Relaxed structures from a DFT study of cyclo[CCHCHCHCH] adsorbed on Si-terminated NbSi2(10-12)

They can include metastable forms and reference structures, such as a clean host or a free molecule. Learned potentials proposed many of the starting structures, and made any amorphous part.

A slab (C5H4Nb27Si60), relaxed in rev-vdW-DF2 with the first 45 atoms held:
96
Lattice="14.3393 0 0 -4.658 10.7008 0 0 0 25" pbc="T T F"
Si 10.837 1.617 6
Si 6.56 2.243 6.037
Si -0.275 5.184 6
Si 9.787 5.81 6.037
Si 2.952 8.751 6
Si -1.325 9.377 6.037
Si 13.782 0.504 6.487
Si 2.67 4.071 6.487
Si 5.897 7.638 6.487
Nb 8.364 0.541 6.881
Si 4.105 1.081 6.863
Nb 11.592 4.108 6.881
Si 7.332 4.648 6.863
Nb 0.479 7.674 6.881
Si 10.559 8.215 6.863
Nb 0.284 2.986 7.313
Nb 3.511 6.553 7.313
Nb 6.738 10.12 7.313
Nb 1.702 0.082 7.744
Nb 4.929 3.648 7.744
Nb 8.156 7.215 7.744
Si 9.119 3.031 7.763
Si -1.993 6.598 7.763
Si 1.234 10.165 7.763
Si 12.238 1.901 8.138
Si 1.126 5.468 8.138
Si 4.353 9.035 8.138
Si 6.803 2.023 8.588
Si 2.526 2.649 8.626
Si 10.03 5.59 8.588
Si 5.753 6.216 8.626
Si -1.082 9.157 8.588
Si 8.981 9.783 8.626
Si 9.748 0.911 9.076
Si -1.364 4.478 9.076
Si 1.863 8.045 9.076
Nb 4.331 0.947 9.47
Si 0.071 1.487 9.451
Nb 7.558 4.514 9.47
Si 3.298 5.054 9.451
Nb 10.785 8.081 9.47
Si 6.525 8.621 9.451
Nb 10.589 3.393 9.901
Nb -0.523 6.96 9.901
Nb 2.704 10.526 9.901
Nb 12.015 0.488 10.312
Si 5.086 3.425 10.316
Nb 0.895 4.056 10.302
Si 8.313 6.997 10.323
Nb 4.117 7.63 10.307
Si -2.792 10.571 10.311
Si 8.222 2.304 10.708
Si 11.444 5.868 10.706
Si 0.344 9.437 10.704
Si 2.725 2.434 11.247
Si 12.835 3.059 11.18
Si 5.938 5.989 11.217
Si 1.729 6.631 11.172
Si 4.946 10.21 11.181
Si 9.184 9.558 11.309
Si 5.718 1.335 11.706
Si 8.937 4.897 11.703
Si -2.187 8.456 11.73
Nb 0.307 1.392 12.032
Nb 3.538 4.947 12.037
Nb 6.746 8.518 12.024
Si 10.452 1.893 12.225
Si -0.622 5.456 12.217
Si 2.582 9.031 12.211
Nb 3.378 0.208 12.38
Nb 6.584 3.774 12.395
Nb 9.799 7.318 12.441
Nb 11.193 4.44 12.845
Nb 0.103 8.029 12.836
Nb 7.968 0.892 12.866
Si 1.162 3.791 12.942
Si 4.391 7.359 12.945
Si 12.256 0.222 12.951
Si 4.194 2.636 13.201
Si 7.365 6.197 13.174
Si -3.6 9.888 13.242
Si 12.815 2.608 13.583
Si 8.923 3.305 13.606
Si 1.721 6.182 13.565
Si -2.219 6.816 13.598
Si 4.898 9.72 13.575
Si 1.039 10.425 13.593
C 10.532 8.582 14.566
H 8.368 8.308 14.95
C 9.387 7.975 15.128
C -2.62 7.935 15.246
H -1.753 8.552 15.502
C 9.782 7.043 16.148
C 11.149 7.045 16.255
H 9.094 6.432 16.73
H -2.595 6.442 16.939

A slab (C5H4Nb27Si60), relaxed in rev-vdW-DF2 with the first 45 atoms held:
96
Lattice="14.3393 0 0 -4.658 10.7008 0 0 0 25" pbc="T T F"
Si 10.837 1.617 6
Si 6.56 2.243 6.037
Si -0.275 5.184 6
Si 9.787 5.81 6.037
Si 2.952 8.751 6
Si -1.325 9.377 6.037
Si 13.782 0.504 6.487
Si 2.67 4.071 6.487
Si 5.897 7.638 6.487
Nb 8.364 0.541 6.881
Si 4.105 1.081 6.863
Nb 11.592 4.108 6.881
Si 7.332 4.648 6.863
Nb 0.479 7.674 6.881
Si 10.559 8.215 6.863
Nb 0.284 2.986 7.313
Nb 3.511 6.553 7.313
Nb 6.738 10.12 7.313
Nb 1.702 0.082 7.744
Nb 4.929 3.648 7.744
Nb 8.156 7.215 7.744
Si 9.119 3.031 7.763
Si -1.993 6.598 7.763
Si 1.234 10.165 7.763
Si 12.238 1.901 8.138
Si 1.126 5.468 8.138
Si 4.353 9.035 8.138
Si 6.803 2.023 8.588
Si 2.526 2.649 8.626
Si 10.03 5.59 8.588
Si 5.753 6.216 8.626
Si -1.082 9.157 8.588
Si 8.981 9.783 8.626
Si 9.748 0.911 9.076
Si -1.364 4.478 9.076
Si 1.863 8.045 9.076
Nb 4.331 0.947 9.47
Si 0.071 1.487 9.451
Nb 7.558 4.514 9.47
Si 3.298 5.054 9.451
Nb 10.785 8.081 9.47
Si 6.525 8.621 9.451
Nb 10.589 3.393 9.901
Nb -0.523 6.96 9.901
Nb 2.704 10.526 9.901
Nb 12 0.497 10.311
Si 5.092 3.446 10.314
Si 8.293 6.979 10.315
Nb 4.12 7.63 10.321
Si -2.81 10.544 10.326
Nb 0.907 4.089 10.415
Si 8.224 2.308 10.71
Si 11.386 5.864 10.697
Si 0.311 9.431 10.771
Si 2.828 2.402 11.104
Si 12.863 3.082 11.219
Si 5.972 5.999 11.246
Si 1.791 6.749 11.172
Si 9.181 9.56 11.195
Si 4.955 10.194 11.17
Si 5.753 1.34 11.589
Si 8.904 4.898 11.715
Si -2.145 8.439 11.817
Nb 0.297 1.351 12.038
Nb 3.573 4.919 12.011
Nb 6.767 8.504 12.033
Si -0.889 5.473 12.094
Si 10.447 1.865 12.192
Si 2.568 9.012 12.239
Nb 3.331 0.237 12.413
Nb 6.571 3.768 12.408
Nb 9.763 7.352 12.405
Nb 11.142 4.396 12.838
Nb 7.955 0.864 12.853
Si 12.3 0.143 12.956
Si 1.255 5.434 13.044
Si 4.439 7.304 12.974
Si 1.821 3.118 13.202
Si 7.391 6.193 13.241
Nb 0.103 8.012 13.204
Si -3.82 9.774 13.208
Si 4.262 2.616 13.258
Si 0.983 10.628 13.525
Si 12.646 2.45 13.584
Si 8.893 3.255 13.586
Si 4.928 9.713 13.56
Si -2.504 6.694 13.739
C -1.291 7.345 14.982
H 0.006 5.538 15.237
C -0.069 6.623 15.225
C -0.992 8.727 15.222
H -1.71 9.543 15.191
C 0.966 7.544 15.533
C 0.389 8.84 15.558
H 2.002 7.302 15.76
H 0.901 9.741 15.896

A slab (C5H4Nb27Si60), relaxed in rev-vdW-DF2 with the first 45 atoms held:
96
Lattice="14.3393 0 0 -4.658 10.7008 0 0 0 25" pbc="T T F"
Si 10.837 1.617 6
Si 6.56 2.243 6.037
Si -0.275 5.184 6
Si 9.787 5.81 6.037
Si 2.952 8.751 6
Si -1.325 9.377 6.037
Si 13.782 0.504 6.487
Si 2.67 4.071 6.487
Si 5.897 7.638 6.487
Nb 8.364 0.541 6.881
Si 4.105 1.081 6.863
Nb 11.592 4.108 6.881
Si 7.332 4.648 6.863
Nb 0.479 7.674 6.881
Si 10.559 8.215 6.863
Nb 0.284 2.986 7.313
Nb 3.511 6.553 7.313
Nb 6.738 10.12 7.313
Nb 1.702 0.082 7.744
Nb 4.929 3.648 7.744
Nb 8.156 7.215 7.744
Si 9.119 3.031 7.763
Si -1.993 6.598 7.763
Si 1.234 10.165 7.763
Si 12.238 1.901 8.138
Si 1.126 5.468 8.138
Si 4.353 9.035 8.138
Si 6.803 2.023 8.588
Si 2.526 2.649 8.626
Si 10.03 5.59 8.588
Si 5.753 6.216 8.626
Si -1.082 9.157 8.588
Si 8.981 9.783 8.626
Si 9.748 0.911 9.076
Si -1.364 4.478 9.076
Si 1.863 8.045 9.076
Nb 4.331 0.947 9.47
Si 0.071 1.487 9.451
Nb 7.558 4.514 9.47
Si 3.298 5.054 9.451
Nb 10.785 8.081 9.47
Si 6.525 8.621 9.451
Nb 10.589 3.393 9.901
Nb -0.523 6.96 9.901
Nb 2.704 10.526 9.901
Nb 12.013 0.502 10.328
Si 5.075 3.418 10.306
Nb 0.881 4.056 10.319
Si 8.308 7.009 10.311
Nb 4.118 7.625 10.311
Si -2.795 10.559 10.302
Si 8.218 2.305 10.707
Si 0.343 9.44 10.709
Si 11.419 5.868 10.793
Si 2.748 2.435 11.235
Si 12.839 3.093 11.239
Si 5.961 6.008 11.233
Si 1.726 6.63 11.177
Si 9.205 9.567 11.233
Si 4.954 10.193 11.186
Si -2.146 8.486 11.61
Si 5.7 1.33 11.722
Si 8.981 4.943 11.707
Nb 0.355 1.367 12.007
Nb 3.539 4.946 12.038
Nb 6.768 8.505 12.044
Si 10.493 1.856 12.187
Si -0.665 5.484 12.168
Si 2.569 9.026 12.198
Nb 3.359 0.208 12.395
Nb 6.568 3.787 12.367
Nb 9.791 7.363 12.414
Nb 7.962 0.851 12.856
Si 1.178 3.803 12.939
Nb 0.069 8.008 12.86
Si 12.245 0.145 12.958
Si 4.391 7.319 12.954
Si 4.173 2.634 13.219
Si 7.404 6.192 13.21
Si -3.651 9.767 13.194
Nb 11.223 4.402 13.311
Si 8.81 3.231 13.407
Si 12.981 2.305 13.579
Si 1.73 6.189 13.578
Si -2.261 7.098 13.554
Si 4.838 9.64 13.58
Si 1.029 10.414 13.6
C 12.343 3.243 15.026
H -0.712 5.091 15.178
H 10.413 2.124 15.267
C 10.946 3.074 15.31
C -1.693 4.628 15.269
C 10.401 4.333 15.705
C 11.454 5.277 15.699
H 9.378 4.522 16.024
H 11.369 6.31 16.027

A slab (C5H4Nb27Si60), relaxed in rev-vdW-DF2 with the first 45 atoms held:
96
Lattice="14.3393 0 0 -4.658 10.7008 0 0 0 25" pbc="T T F"
Si 10.837 1.617 6
Si 6.56 2.243 6.037
Si -0.275 5.184 6
Si 9.787 5.81 6.037
Si 2.952 8.751 6
Si -1.325 9.377 6.037
Si 13.782 0.504 6.487
Si 2.67 4.071 6.487
Si 5.897 7.638 6.487
Nb 8.364 0.541 6.881
Si 4.105 1.081 6.863
Nb 11.592 4.108 6.881
Si 7.332 4.648 6.863
Nb 0.479 7.674 6.881
Si 10.559 8.215 6.863
Nb 0.284 2.986 7.313
Nb 3.511 6.553 7.313
Nb 6.738 10.12 7.313
Nb 1.702 0.082 7.744
Nb 4.929 3.648 7.744
Nb 8.156 7.215 7.744
Si 9.119 3.031 7.763
Si -1.993 6.598 7.763
Si 1.234 10.165 7.763
Si 12.238 1.901 8.138
Si 1.126 5.468 8.138
Si 4.353 9.035 8.138
Si 6.803 2.023 8.588
Si 2.526 2.649 8.626
Si 10.03 5.59 8.588
Si 5.753 6.216 8.626
Si -1.082 9.157 8.588
Si 8.981 9.783 8.626
Si 9.748 0.911 9.076
Si -1.364 4.478 9.076
Si 1.863 8.045 9.076
Nb 4.331 0.947 9.47
Si 0.071 1.487 9.451
Nb 7.558 4.514 9.47
Si 3.298 5.054 9.451
Nb 10.785 8.081 9.47
Si 6.525 8.621 9.451
Nb 10.589 3.393 9.901
Nb -0.523 6.96 9.901
Nb 2.704 10.526 9.901
Nb 12.008 0.491 10.288
Si 5.069 3.426 10.305
Nb 0.895 4.049 10.278
Nb 4.13 7.625 10.332
Si -2.79 10.559 10.322
Si 8.344 6.996 10.416
Si 8.229 2.292 10.695
Si 11.458 5.845 10.709
Si 0.317 9.437 10.698
Si 12.824 3.05 11.143
Si 6.073 6.011 11.09
Si 2.735 2.433 11.236
Si 1.734 6.627 11.156
Si 9.201 9.547 11.248
Si 4.964 10.184 11.191
Si 5.687 1.31 11.708
Si 8.91 4.908 11.746
Si -2.256 8.459 11.81
Nb 0.301 1.419 11.998
Nb 3.565 4.945 12.061
Si -0.57 5.396 12.086
Nb 6.759 8.503 12.11
Si 10.412 1.899 12.183
Si 2.511 9.082 12.161
Nb 3.334 0.2 12.422
Nb 6.547 3.707 12.381
Nb 9.83 7.321 12.713
Nb 0.086 8.014 12.835
Si 12.227 0.356 12.88
Nb 7.947 0.883 12.853
Si 1.213 3.843 12.916
Nb 11.211 4.414 12.855
Si 4.228 7.461 13.008
Si 4.156 2.575 13.228
Si -3.749 10.021 13.279
Si 5.939 5.896 13.435
Si -1.967 6.643 13.536
Si 12.989 2.744 13.566
Si 8.908 3.265 13.601
Si 1.821 6.299 13.579
Si 4.901 9.788 13.619
Si 1.011 10.428 13.611
C 8.409 8.207 14.324
H 7.443 8.748 14.276
C 9.719 8.856 14.453
C 8.536 6.873 14.839
H 7.738 6.141 14.941
C 10.577 7.865 15.031
C 9.853 6.66 15.251
H -2.736 8.065 15.343
H 10.243 5.739 15.681

A slab (C5H4Nb27Si60), relaxed in rev-vdW-DF2 with the first 45 atoms held:
96
Lattice="14.3393 0 0 -4.658 10.7008 0 0 0 25" pbc="T T F"
Si 10.837 1.617 6
Si 6.56 2.243 6.037
Si -0.275 5.184 6
Si 9.787 5.81 6.037
Si 2.952 8.751 6
Si -1.325 9.377 6.037
Si 13.782 0.504 6.487
Si 2.67 4.071 6.487
Si 5.897 7.638 6.487
Nb 8.364 0.541 6.881
Si 4.105 1.081 6.863
Nb 11.592 4.108 6.881
Si 7.332 4.648 6.863
Nb 0.479 7.674 6.881
Si 10.559 8.215 6.863
Nb 0.284 2.986 7.313
Nb 3.511 6.553 7.313
Nb 6.738 10.12 7.313
Nb 1.702 0.082 7.744
Nb 4.929 3.648 7.744
Nb 8.156 7.215 7.744
Si 9.119 3.031 7.763
Si -1.993 6.598 7.763
Si 1.234 10.165 7.763
Si 12.238 1.901 8.138
Si 1.126 5.468 8.138
Si 4.353 9.035 8.138
Si 6.803 2.023 8.588
Si 2.526 2.649 8.626
Si 10.03 5.59 8.588
Si 5.753 6.216 8.626
Si -1.082 9.157 8.588
Si 8.981 9.783 8.626
Si 9.748 0.911 9.076
Si -1.364 4.478 9.076
Si 1.863 8.045 9.076
Nb 4.331 0.947 9.47
Si 0.071 1.487 9.451
Nb 7.558 4.514 9.47
Si 3.298 5.054 9.451
Nb 10.785 8.081 9.47
Si 6.525 8.621 9.451
Nb 10.589 3.393 9.901
Nb -0.523 6.96 9.901
Nb 2.704 10.526 9.901
Nb 11.998 0.493 10.314
Si 5.096 3.441 10.321
Si 8.298 6.98 10.31
Nb 4.107 7.622 10.336
Si -2.822 10.572 10.314
Nb 0.902 4.061 10.355
Si 8.226 2.306 10.714
Si 11.417 5.883 10.7
Si 0.308 9.439 10.792
Si 2.844 2.445 11.072
Si 12.868 3.084 11.214
Si 5.989 5.987 11.208
Si 9.201 9.573 11.204
Si 4.961 10.205 11.181
Si 1.733 6.7 11.304
Si 5.741 1.34 11.598
Si 8.916 4.901 11.725
Si -2.149 8.552 11.72
Nb 0.3 1.342 12.028
Nb 3.563 4.924 12.025
Nb 6.782 8.514 12.024
Si -0.716 5.384 12.114
Si 2.561 9.056 12.138
Si 10.454 1.882 12.194
Nb 6.583 3.772 12.415
Nb 9.788 7.357 12.373
Nb 3.278 0.287 12.453
Nb 11.167 4.418 12.849
Nb 7.933 0.856 12.86
Si 12.322 0.137 12.966
Si 4.581 7.219 12.97
Si 1.941 2.965 13.218
Si 7.364 6.203 13.245
Nb 0.122 8.012 13.244
Si -3.781 9.744 13.242
Si 4.377 2.6 13.326
Si 1.349 5.356 13.324
Si -2.285 6.804 13.378
Si 4.849 9.63 13.547
Si 0.928 10.635 13.549
Si 12.67 2.455 13.574
Si 8.915 3.256 13.589
C 1.018 6.468 14.789
H 2.799 7.841 14.833
C 1.737 7.691 15.012
C -0.326 6.71 15.242
H -1.087 5.939 15.351
C 0.846 8.657 15.557
C -0.437 8.064 15.682
H 1.126 9.644 15.92
H -1.328 8.54 16.086
